Relaxed surfaces of Al5AsP4 (Cmc21)

Miller indices refer to the conventional cell with roughly a = 19.4 Å, b = 6.7 Å, c = 6.4 Å. A slab's termination, or an adsorbate's site, needn't be the most stable one. Unless it was free, the lattice is the bulk crystal's, which may come from another functional.

A (100) slab (20 Al, 4 As and 16 P atoms), relaxed in r2SCAN+rVV10 with the first 16 atoms held:
40
Lattice="6.3889 0 0 0 6.7294 0 0 0 31.3748" pbc="T T F"
P 0.78 2.249 12.724
Al 3.156 2.262 12.696
P 3.974 4.481 12.724
Al 6.35 4.467 12.696
As 3.979 1.14 14.7
Al 0.033 1.18 14.7
Al 3.228 5.549 14.7
As 0.785 5.59 14.7
P 0.78 2.249 16.675
Al 3.156 2.262 16.704
P 3.974 4.481 16.675
Al 6.35 4.467 16.704
P 3.968 1.117 18.609
Al 6.353 1.113 18.587
P 0.774 5.613 18.609
Al 3.158 5.616 18.587
P 3.924 1.205 6.808
P 0.73 5.525 6.808
Al 6.103 0.767 7.399
Al 2.909 5.962 7.399
Al 3.175 2.22 8.797
Al 6.37 4.51 8.797
P 0.768 2.256 8.875
P 3.963 4.474 8.875
P 3.958 1.127 10.78
Al 6.35 1.115 10.819
P 0.763 5.602 10.78
Al 3.155 5.615 10.819
P 0.76 2.233 20.528
Al 3.151 2.255 20.51
P 3.954 4.497 20.528
Al 6.346 4.475 20.51
P 3.963 1.118 22.441
P 0.768 5.611 22.441
Al 6.362 1.131 22.505
Al 3.168 5.599 22.505
Al 2.945 2.566 23.978
Al 6.139 4.163 23.978
As 0.705 2.079 24.647
As 3.899 4.651 24.647

A (100) slab (20 Al, 4 As and 16 P atoms), relaxed in r2SCAN+rVV10:
40
Lattice="6.3889 0 0 0 6.7294 0 0 0 31.4542" pbc="T T F"
P 0.766 2.163 6.809
P 3.96 4.566 6.809
Al 2.936 2.608 7.428
Al 6.13 4.121 7.428
Al 0.006 1.127 8.78
Al 3.2 5.602 8.78
P 4.001 1.108 8.884
P 0.806 5.621 8.884
As 0.804 2.215 10.847
As 3.999 4.514 10.847
Al 3.256 2.181 10.883
Al 0.062 4.549 10.883
P 4.003 1.112 12.852
Al 6.38 1.109 12.863
P 0.808 5.617 12.852
Al 3.185 5.621 12.863
P 0.8 2.248 14.775
Al 3.184 2.252 14.761
P 3.994 4.481 14.775
Al 6.378 4.478 14.761
P 3.994 1.116 16.679
Al 6.378 1.113 16.693
P 0.8 5.613 16.679
Al 3.184 5.616 16.693
P 0.808 2.253 18.602
Al 3.185 2.256 18.591
P 4.003 4.477 18.602
Al 6.38 4.473 18.591
As 3.999 1.15 20.607
Al 0.062 1.184 20.572
Al 3.256 5.546 20.572
As 0.804 5.58 20.607
P 0.806 2.257 22.57
P 4.001 4.473 22.57
Al 3.2 2.237 22.675
Al 0.006 4.492 22.675
Al 6.13 0.757 24.027
Al 2.936 5.973 24.027
P 3.96 1.201 24.645
P 0.766 5.528 24.645

A (110) slab (20 Al, 4 As and 16 P atoms), relaxed in r2SCAN+rVV10 with the first 16 atoms held:
40
Lattice="6.3889 0 0 0 10.2814 0 0 0 25.7851" pbc="T T F"
Al 6.35 2.255 10.75
P 3.974 2.232 10.772
P 0.774 4.43 11.209
Al 3.158 4.411 11.219
Al 6.35 8.749 12.062
P 3.974 8.78 12.065
Al 3.228 0.715 12.428
As 0.785 0.728 12.466
Al 6.353 5.139 13.323
P 3.968 5.161 13.319
P 0.774 7.323 13.767
Al 3.158 7.344 13.764
As 3.979 1.474 14.62
Al 0.033 1.487 14.658
P 0.78 3.704 15.022
Al 3.156 3.735 15.025
P 3.912 2.893 6.842
P 0.735 5.248 7.313
Al 6.078 3.219 7.502
Al 2.915 4.707 7.815
As 3.862 9.459 7.979
P 0.807 1.485 8.636
Al 3.245 1.463 8.605
Al 6.076 9.713 8.718
P 3.968 5.894 9.539
Al 6.372 5.862 9.455
P 0.785 8.058 9.942
Al 3.187 8.126 9.902
Al 6.381 7.998 15.93
P 3.975 8.075 15.882
P 0.777 10.233 16.316
Al 3.17 10.262 16.411
Al 2.844 6.451 17.108
P 4.003 4.43 17.164
Al 0.049 4.491 17.179
P 0.688 6.685 17.736
Al 6.104 1.145 18.029
Al 2.928 2.667 18.309
P 3.927 0.614 18.543
As 0.706 3.046 19.066

A (010) slab (40 Al, 8 As and 32 P atoms), relaxed in r2SCAN+rVV10:
80
Lattice="6.3889 0 0 0 19.4304 0 0 0 25.1734" pbc="T T F"
As 3.879 9.715 6.707
P 3.905 1.977 6.785
P 3.905 5.806 6.818
P 3.905 13.625 6.818
P 3.905 17.454 6.785
Al 6.041 2.001 7.471
Al 6.048 5.833 7.497
Al 6.077 9.715 7.502
Al 6.048 13.597 7.497
Al 6.041 17.429 7.471
Al 3.361 0 7.941
As 0.87 0 8.047
Al 3.28 3.883 8.025
Al 3.278 7.73 8.015
Al 3.278 11.7 8.015
Al 3.28 15.547 8.025
P 0.838 3.91 8.118
P 0.84 7.76 8.097
P 0.84 11.671 8.097
P 0.838 15.521 8.118
As 4.02 0 10.328
P 4.009 3.906 10.323
P 4.013 7.748 10.302
P 4.013 11.683 10.302
P 4.009 15.524 10.323
Al 0.075 0 10.411
Al 0.005 3.889 10.382
Al 0 7.719 10.354
Al 0 11.711 10.354
Al 0.005 15.542 10.382
Al 3.221 5.833 11.449
Al 3.29 9.715 11.385
Al 3.221 13.597 11.449
P 0.84 1.968 11.477
Al 3.221 1.998 11.471
P 0.829 5.815 11.484
As 0.843 9.715 11.462
P 0.829 13.616 11.484
Al 3.221 17.433 11.471
P 0.84 17.463 11.477
Al 0.027 1.998 13.703
P 4.034 1.968 13.697
Al 0.026 5.833 13.725
P 4.024 5.815 13.69
As 4.038 9.715 13.711
Al 0.026 13.597 13.725
P 4.024 13.616 13.69
Al 0.027 17.433 13.703
P 4.034 17.463 13.697
Al 0.095 9.715 13.788
As 0.825 0 14.846
Al 3.27 0 14.762
Al 3.199 3.889 14.792
Al 3.195 7.719 14.819
Al 3.195 11.711 14.819
Al 3.199 15.542 14.792
P 0.814 3.906 14.85
P 0.818 7.748 14.871
P 0.818 11.683 14.871
P 0.814 15.524 14.85
As 4.064 0 17.126
Al 0.086 3.883 17.148
P 4.032 3.91 17.056
P 4.035 7.76 17.076
P 4.035 11.671 17.076
Al 0.086 15.547 17.148
P 4.032 15.521 17.056
Al 0.167 0 17.232
Al 0.083 7.73 17.159
Al 0.083 11.7 17.159
Al 2.846 2.001 17.703
Al 2.854 5.833 17.677
Al 2.883 9.715 17.671
Al 2.854 13.597 17.677
Al 2.846 17.429 17.703
P 0.71 1.977 18.388
P 0.71 5.806 18.355
P 0.71 13.625 18.355
P 0.71 17.454 18.388
As 0.684 9.715 18.466

A (510) slab (40 Al, 8 As and 32 P atoms), relaxed in r2SCAN+rVV10:
80
Lattice="6.3889 0 0 0 19.4273 0 0 0 25.2242" pbc="T T F"
As 0.674 15.515 6.707
P 0.71 0.016 6.788
P 0.716 3.913 6.815
P 0.709 7.779 6.866
P 0.711 11.637 6.864
Al 2.848 0.054 7.47
Al 2.849 3.906 7.527
Al 2.856 7.782 7.531
Al 2.879 15.478 7.472
Al 2.85 11.636 7.557
Al 0.08 1.957 7.96
Al 0.086 5.83 8.033
Al 0.166 17.515 8.031
P 4.039 1.967 8.085
P 4.033 5.844 8.101
Al 0.088 9.712 8.061
Al 0.084 13.561 8.065
As 4.057 17.489 8.103
P 4.033 9.709 8.153
P 4.034 13.562 8.157
As 0.822 1.926 10.323
P 0.82 5.852 10.323
P 0.821 17.461 10.347
Al 3.269 1.892 10.368
Al 3.196 5.88 10.362
P 0.815 9.735 10.351
Al 3.198 9.73 10.42
P 0.813 13.595 10.359
Al 3.198 13.599 10.417
Al 3.196 17.463 10.44
Al 0.024 7.785 11.418
Al 0.099 3.933 11.497
As 4.039 3.902 11.505
P 4.033 7.786 11.474
Al 0.028 11.661 11.479
P 4.026 11.668 11.502
Al 0.027 15.533 11.467
P 4.025 15.526 11.517
Al 0.024 19.37 11.491
P 4.031 19.396 11.511
P 0.838 3.869 13.75
Al 3.294 7.722 13.727
As 0.845 7.753 13.72
P 0.837 11.687 13.714
Al 3.219 11.712 13.733
P 0.83 15.556 13.707
P 0.831 19.414 13.722
Al 3.222 19.421 13.745
Al 3.218 3.87 13.806
Al 3.222 15.549 13.757
Al 0.004 1.925 14.804
Al 0.002 13.619 14.784
Al 0.004 17.483 14.807
P 4.009 1.92 14.873
Al 0.002 5.775 14.862
P 4.015 5.803 14.901
As 4.017 9.729 14.901
Al 0.075 9.763 14.856
P 4.015 13.621 14.877
P 4.007 17.487 14.865
P 0.838 1.946 17.071
P 0.839 5.812 17.123
P 0.845 9.688 17.139
As 0.863 13.593 17.121
P 0.84 17.52 17.068
Al 3.283 1.944 17.164
Al 3.281 5.825 17.191
Al 3.36 13.567 17.193
Al 3.278 17.522 17.16
Al 3.274 9.698 17.264
Al 6.044 0.019 17.667
Al 6.05 3.873 17.694
Al 6.043 7.749 17.697
Al 6.042 11.601 17.754
Al 6.074 15.605 17.752
P 3.906 0.018 18.361
P 3.903 3.876 18.358
P 3.911 7.742 18.409
P 3.905 11.639 18.436
As 3.869 15.567 18.517

A (310) slab (30 Al, 6 As and 24 P atoms), relaxed in r2SCAN+rVV10:
60
Lattice="6.3889 0 0 0 14.0099 0 0 0 27.6702" pbc="T T F"
P 0.754 0.611 6.829
As 3.954 12.21 7.435
Al 2.918 0.348 7.517
P 0.723 4.381 7.735
Al 6.188 12.878 7.972
Al 0.075 2.23 8.412
Al 2.854 4.18 8.433
P 4.036 2.165 8.514
P 0.729 8.102 8.686
Al 2.883 7.957 9.342
Al 0.088 5.939 9.381
P 4.038 5.926 9.453
Al 3.206 11.829 9.737
P 0.809 11.804 9.801
Al 0.028 9.605 10.336
P 4.011 9.686 10.423
As 0.821 1.597 10.694
Al 3.274 1.555 10.718
P 4.015 13.408 11.345
Al 0.011 13.4 11.381
P 0.821 5.417 11.613
Al 3.199 5.435 11.661
As 4.037 3.238 12.308
Al 0.099 3.272 12.31
P 0.81 9.19 12.561
Al 3.194 9.184 12.61
Al 0.017 7.036 13.134
P 4.026 7.034 13.187
P 0.822 12.908 13.542
Al 3.207 12.942 13.525
Al 0.012 10.765 14.145
P 4.017 10.799 14.128
P 0.832 2.663 14.483
Al 3.212 2.661 14.536
Al -0.001 0.514 15.061
P 4.004 0.507 15.109
Al 3.294 6.425 15.36
As 0.843 6.459 15.362
Al 0.004 4.262 16.009
P 4.015 4.28 16.058
P 0.821 10.299 16.325
Al 3.205 10.307 16.29
Al 0.08 8.142 16.952
As 4.015 8.101 16.976
P 0.817 0.011 17.247
Al 3.222 0.092 17.334
Al 0.011 11.878 17.934
P 4.003 11.903 17.869
P 0.843 3.771 18.217
Al 6.078 1.74 18.328
Al 3.283 3.758 18.289
P 3.923 1.595 18.985
Al 6.049 5.517 19.237
P 0.842 7.533 19.156
Al 3.269 7.467 19.258
Al 2.994 10.829 19.699
P 3.918 5.316 19.935
Al 6.112 9.349 20.153
As 0.759 11.497 20.235
P 3.949 9.086 20.842

A (530) slab (60 Al, 12 As and 48 P atoms), relaxed in r2SCAN+rVV10:
120
Lattice="6.3889 0 0 0 33.6527 0 0 0 23.7352" pbc="T T F"
As 0.757 31.527 6.725
As 3.962 8.827 6.77
P 0.78 11.311 6.839
P 3.971 22.391 6.816
P 3.973 2.195 6.861
P 0.782 4.592 6.898
P 3.975 15.589 6.881
P 0.781 17.999 6.86
P 0.785 24.825 6.878
P 3.977 29.008 6.869
Al 2.956 10.887 7.438
Al 6.139 22.85 7.411
Al 2.989 31.01 7.387
Al 6.151 2.617 7.465
Al 2.963 4.157 7.485
Al 6.195 9.325 7.463
Al 6.155 16.036 7.465
Al 2.956 17.559 7.463
Al 2.951 24.341 7.484
Al 6.146 29.483 7.457
Al 0.025 12.335 8.816
Al 3.294 21.319 8.798
P 0.826 1.141 8.94
Al 3.22 1.214 8.863
Al 0.033 5.591 8.893
Al 3.223 7.852 8.897
P 4.022 12.354 8.922
Al 3.226 14.601 8.884
Al 0.025 18.981 8.861
P 4.018 19.053 8.927
As 0.834 21.297 8.915
Al 0.031 25.791 8.888
Al 3.224 28.06 8.886
Al 0.102 32.52 8.872
As 4.026 32.549 8.94
P 4.018 5.611 8.988
P 0.826 7.833 8.964
P 0.821 14.573 8.961
P 4.016 25.816 8.968
P 0.821 28.038 8.97
Al 0.015 2.277 10.881
P 4.018 2.263 10.86
P 0.819 4.515 10.885
Al 3.212 4.502 10.948
Al 0.014 8.903 10.931
P 4.021 8.94 10.87
As 0.83 11.21 10.857
Al 3.283 11.195 10.873
Al 0.016 15.69 10.921
P 4.013 15.717 10.857
P 0.818 17.934 10.863
Al 3.212 17.962 10.902
As 4.024 22.434 10.876
P 0.825 24.719 10.878
Al 3.207 24.743 10.939
P 4.015 29.138 10.876
Al 0.018 29.157 10.92
P 0.826 31.393 10.859
Al 3.208 31.373 10.946
Al 0.086 22.46 10.959
Al 3.281 1.096 12.777
Al 0.018 5.595 12.833
Al 3.211 7.866 12.814
Al 3.208 14.653 12.804
P 4.014 19.041 12.85
Al 0.018 19.054 12.788
Al 0.014 25.836 12.79
Al 3.212 28.052 12.815
Al 0.013 32.466 12.797
As 0.829 1.123 12.86
P 4.012 5.623 12.872
P 0.818 7.839 12.879
As 4.025 12.347 12.879
Al 0.088 12.361 12.862
P 0.826 14.617 12.866
P 0.824 21.293 12.875
Al 3.209 21.279 12.854
P 4.02 25.816 12.877
P 0.82 28.071 12.859
P 4.019 32.49 12.857
P 0.824 17.946 14.747
As 4.028 2.26 14.82
P 0.823 4.504 14.808
P 4.016 8.983 14.775
P 0.828 11.203 14.813
Al 0.029 15.704 14.838
P 4.02 15.723 14.772
Al 3.228 17.965 14.843
P 4.021 22.416 14.795
As 0.832 24.661 14.796
Al 0.03 29.149 14.849
P 4.015 29.171 14.765
P 0.821 31.393 14.767
Al 3.226 31.418 14.847
Al 0.1 2.237 14.938
Al 3.219 4.576 14.874
Al 0.031 8.955 14.851
Al 3.22 11.221 14.919
Al 0.026 22.342 14.873
Al 3.296 24.69 14.863
Al 2.944 0.706 16.324
Al 6.151 5.997 16.272
Al 2.961 7.52 16.27
Al 6.151 12.669 16.298
Al 3.001 14.231 16.272
Al 6.157 19.4 16.251
Al 2.957 20.939 16.271
Al 6.184 26.199 16.349
Al 2.951 27.726 16.279
Al 6.145 32.869 16.252
P 3.977 18.965 16.837
P 0.777 1.166 16.919
P 3.975 5.557 16.875
P 0.781 7.967 16.854
P 3.974 12.245 16.896
P 0.778 21.361 16.874
P 0.782 28.201 16.867
P 3.979 32.384 16.857
As 0.768 14.73 16.965
As 3.952 25.682 17.01
